Relaxed structures: Pmn21 Cu2HgSiSe4(110) on Fm-3m HoN(100)

1 cell of Cu2HgSiSe4(110) on 6 of HoN(100), with [001] along [011]; the film is strained by +4.2% and −2.0% in the plane and −0.6% along its normal. The learned potential PET-MAD placed the film on the substrate, for up to three pairs of terminations. DFT then relaxed up to 6 Å on each side of the interface, with the rest of the substrate held and the rest of the film rigid, and the same atoms of each slab alone.

The interface (20 Cu, 10 Hg, 60 Ho, 60 N, 40 Se and 10 Si atoms), relaxed in r2SCAN+rVV10:
200
Lattice="6.8509 0 0 0 10.2764 0 0 0 64" pbc="T T F"
Ho 1.713 1.711 7.53
Ho 5.138 1.711 7.53
Ho 1.713 5.136 7.53
Ho 5.138 5.136 7.53
Ho 1.713 8.562 7.53
Ho 5.138 8.562 7.53
N 3.421 3.423 7.572
N 6.847 3.423 7.572
N 3.421 6.848 7.572
N 6.847 6.848 7.572
N 3.421 10.274 7.572
N 6.847 10.274 7.572
Ho 0.002 0 9.925
Ho 3.428 0 9.925
N 1.709 1.713 9.907
N 5.134 1.713 9.907
Ho 0.002 3.425 9.925
Ho 3.428 3.425 9.925
N 1.709 5.138 9.907
N 5.134 5.138 9.907
Ho 0.002 6.851 9.925
Ho 3.428 6.851 9.925
N 1.709 8.563 9.907
N 5.134 8.563 9.907
N 0 0 12.394
N 3.425 0 12.394
Ho 1.713 1.713 12.394
Ho 5.138 1.713 12.394
N 0 3.425 12.394
N 3.425 3.425 12.394
Ho 1.713 5.138 12.394
Ho 5.138 5.138 12.394
N 0 6.851 12.394
N 3.425 6.851 12.394
Ho 1.713 8.564 12.394
Ho 5.138 8.564 12.394
Ho 0 0 14.816
Ho 3.425 0 14.816
N 1.713 1.713 14.816
N 5.138 1.713 14.816
Ho 0 3.425 14.816
Ho 3.425 3.425 14.816
N 1.713 5.138 14.816
N 5.138 5.138 14.816
Ho 0 6.851 14.816
Ho 3.425 6.851 14.816
N 1.713 8.564 14.816
N 5.138 8.564 14.816
N 0 0 17.238
N 3.425 0 17.238
Ho 1.713 1.713 17.238
Ho 5.138 1.713 17.238
N 0 3.425 17.238
N 3.425 3.425 17.238
Ho 1.713 5.138 17.238
Ho 5.138 5.138 17.238
N 0 6.851 17.238
N 3.425 6.851 17.238
Ho 1.713 8.564 17.238
Ho 5.138 8.564 17.238
Ho 0 0 19.66
Ho 3.425 0 19.66
N 1.713 1.713 19.66
N 5.138 1.713 19.66
Ho 0 3.425 19.66
Ho 3.425 3.425 19.66
N 1.713 5.138 19.66
N 5.138 5.138 19.66
Ho 0 6.851 19.66
Ho 3.425 6.851 19.66
N 1.713 8.564 19.66
N 5.138 8.564 19.66
N 0 0 22.083
N 3.425 0 22.083
Ho 1.713 1.713 22.083
Ho 5.138 1.713 22.083
N 0 3.425 22.083
N 3.425 3.425 22.083
Ho 1.713 5.138 22.083
Ho 5.138 5.138 22.083
N 0 6.851 22.083
N 3.425 6.851 22.083
Ho 1.713 8.564 22.083
Ho 5.138 8.564 22.083
Ho 0 0 24.505
Ho 3.425 0 24.505
N 1.713 1.713 24.505
N 5.138 1.713 24.505
Ho 0 3.425 24.505
Ho 3.425 3.425 24.505
N 1.713 5.138 24.505
N 5.138 5.138 24.505
Ho 0 6.851 24.505
Ho 3.425 6.851 24.505
N 1.713 8.564 24.505
N 5.138 8.564 24.505
N 0 0.003 26.923
N 3.415 0.005 26.945
Ho 1.711 1.693 26.924
Ho 5.134 1.706 26.942
Ho 1.726 5.138 26.936
Ho 5.126 5.139 26.919
N 3.432 6.827 26.918
Ho 1.707 8.587 26.909
Ho 5.138 8.573 26.925
N 3.436 3.435 26.969
N 6.836 3.426 26.956
N 6.841 6.848 26.957
N 1.699 1.708 29.234
N 5.123 1.707 29.25
N 1.677 5.119 29.221
N 1.7 8.571 29.198
N 5.092 8.553 29.191
Ho 0.046 3.378 29.27
N 5.133 5.128 29.344
Ho 0.051 6.926 29.273
Ho 3.381 6.902 29.313
Ho 3.427 10.259 29.315
Ho 6.836 0.009 29.381
Ho 3.374 3.365 29.364
Hg 5.509 5.188 31.462
Se 3.33 6.959 32.192
Se 6.696 9.061 32.191
Cu 2.054 8.869 32.819
Se 3.15 3.301 32.857
Si 2.377 5.367 33.441
Cu 5.422 3.451 33.508
Se 0.005 5.412 33.657
Se 3.503 10.222 34.015
Si 5.807 9.863 34.096
Se 6.684 1.701 34.484
Cu 2.233 1.91 34.66
Se 3.127 5.973 35.53
Cu 5.53 6.248 35.563
Hg 2.202 8.547 35.752
Se 6.34 8.498 35.877
Hg 5.553 2.395 36.863
Se 2.879 2.472 36.901
Cu 2.146 4.715 37.264
Se 6.567 4.89 37.294
Cu 5.573 9.175 38.048
Se 3.143 9.239 38.24
Si 2.219 1.034 38.582
Se 6.753 0.91 38.742
Se 3.329 5.696 39.135
Si 5.645 5.564 39.293
Se 6.571 7.635 39.633
Cu 2.147 7.703 39.831
Se 3.143 1.704 40.581
Cu 5.572 1.886 40.615
Hg 2.096 4.178 40.991
Se 6.26 4.155 41.004
Se 2.834 8.436 42.011
Hg 5.513 8.405 42.012
Cu 2.146 0.427 42.402
Se 6.567 0.602 42.431
Cu 5.573 4.887 43.185
Se 3.143 4.951 43.377
Si 2.219 7.022 43.719
Se 6.753 6.898 43.879
Se 3.329 1.408 44.272
Si 5.645 1.276 44.43
Se 6.571 3.347 44.77
Cu 2.147 3.414 44.968
Se 3.143 7.692 45.718
Cu 5.572 7.874 45.752
Se 6.26 10.143 46.141
Hg 2.096 10.166 46.129
Se 2.834 4.147 47.148
Hg 5.513 4.116 47.149
Cu 2.146 6.415 47.539
Se 6.567 6.59 47.569
Cu 5.573 0.599 48.322
Se 3.143 0.662 48.514
Si 2.219 2.734 48.856
Se 6.753 2.61 49.017
Se 3.329 7.396 49.409
Si 5.645 7.264 49.567
Se 6.571 9.335 49.907
Cu 2.147 9.403 50.105
Se 3.143 3.404 50.855
Cu 5.572 3.586 50.889
Hg 2.096 5.878 51.266
Se 6.26 5.855 51.279
Hg 5.55 10.132 52.323
Se 2.853 10.201 52.257
Se 6.575 2.342 52.714
Cu 2.163 2.197 52.802
Cu 5.661 6.466 53.493
Se 3.224 6.681 53.571
Si 2.274 8.731 53.933
Se 6.824 8.519 54.132
Cu 1.855 5.04 54.551
Si 5.695 3.071 54.733
Se 3.354 3.189 54.687
Se 6.5 5.106 55.254
Cu 5.412 9.978 55.335
Hg 1.846 1.284 55.797
Se 3.222 9.334 55.92
Se 6.225 1.627 56.434

The strained slab of Pmn21 Cu2HgSiSe4(110) alone (20 Cu, 10 Hg, 40 Se and 10 Si atoms), relaxed in r2SCAN+rVV10:
80
Lattice="6.8509 0 0 0 10.2764 0 0 0 38.4" pbc="T T F"
Se 2.8 6.669 6.849
Se 6.651 9.249 7.377
Hg 5.261 7.038 7.514
Cu 1.995 8.592 7.942
Se 3.061 3.205 8.066
Se 6.752 5.097 8.556
Si 2.256 5.241 8.567
Cu 5.257 3.256 8.813
Se 3.384 10.057 9.14
Si 5.7 9.844 9.366
Se 6.639 1.613 9.749
Cu 2.221 1.812 9.809
Cu 5.579 6.06 10.451
Se 3.135 5.96 10.573
Hg 2.111 8.459 10.949
Se 6.265 8.349 11.018
Se 2.839 2.447 12.021
Hg 5.482 2.422 12.067
Cu 2.136 4.699 12.384
Se 6.557 4.873 12.413
Cu 5.563 9.159 13.167
Se 3.133 9.222 13.359
Si 2.21 1.017 13.701
Se 6.743 0.893 13.861
Se 3.319 5.679 14.254
Si 5.635 5.548 14.412
Se 6.561 7.619 14.752
Cu 2.137 7.686 14.95
Se 3.133 1.688 15.7
Cu 5.562 1.869 15.734
Se 6.251 4.138 16.123
Hg 2.086 4.162 16.111
Se 2.825 8.419 17.131
Hg 5.504 8.388 17.131
Cu 2.136 0.411 17.521
Se 6.557 0.585 17.551
Cu 5.563 4.87 18.304
Se 3.133 4.934 18.496
Si 2.21 7.005 18.838
Se 6.743 6.881 18.999
Se 3.319 1.391 19.391
Si 5.635 1.259 19.549
Se 6.561 3.33 19.889
Cu 2.137 3.398 20.087
Se 3.133 7.676 20.837
Cu 5.562 7.858 20.871
Hg 2.086 10.15 21.248
Se 6.251 10.127 21.261
Se 2.825 4.131 22.268
Hg 5.504 4.1 22.269
Cu 2.136 6.399 22.658
Se 6.557 6.573 22.688
Cu 5.563 0.582 23.442
Se 3.133 0.646 23.633
Si 2.21 2.717 23.976
Se 6.743 2.593 24.136
Se 3.319 7.38 24.529
Si 5.635 7.247 24.686
Se 6.561 9.319 25.026
Cu 2.137 9.386 25.224
Se 3.133 3.388 25.975
Cu 5.562 3.569 26.008
Se 6.251 5.838 26.398
Hg 2.086 5.862 26.385
Hg 5.54 10.116 27.442
Se 2.844 10.184 27.376
Se 6.565 2.326 27.834
Cu 2.153 2.181 27.921
Cu 5.651 6.45 28.612
Se 3.214 6.664 28.69
Si 2.265 8.715 29.052
Se 6.814 8.502 29.251
Cu 1.846 5.023 29.67
Se 3.344 3.173 29.806
Si 5.685 3.055 29.852
Se 6.49 5.089 30.373
Cu 5.403 9.961 30.454
Hg 1.836 1.267 30.917
Se 3.212 9.318 31.039
Se 6.215 1.61 31.553
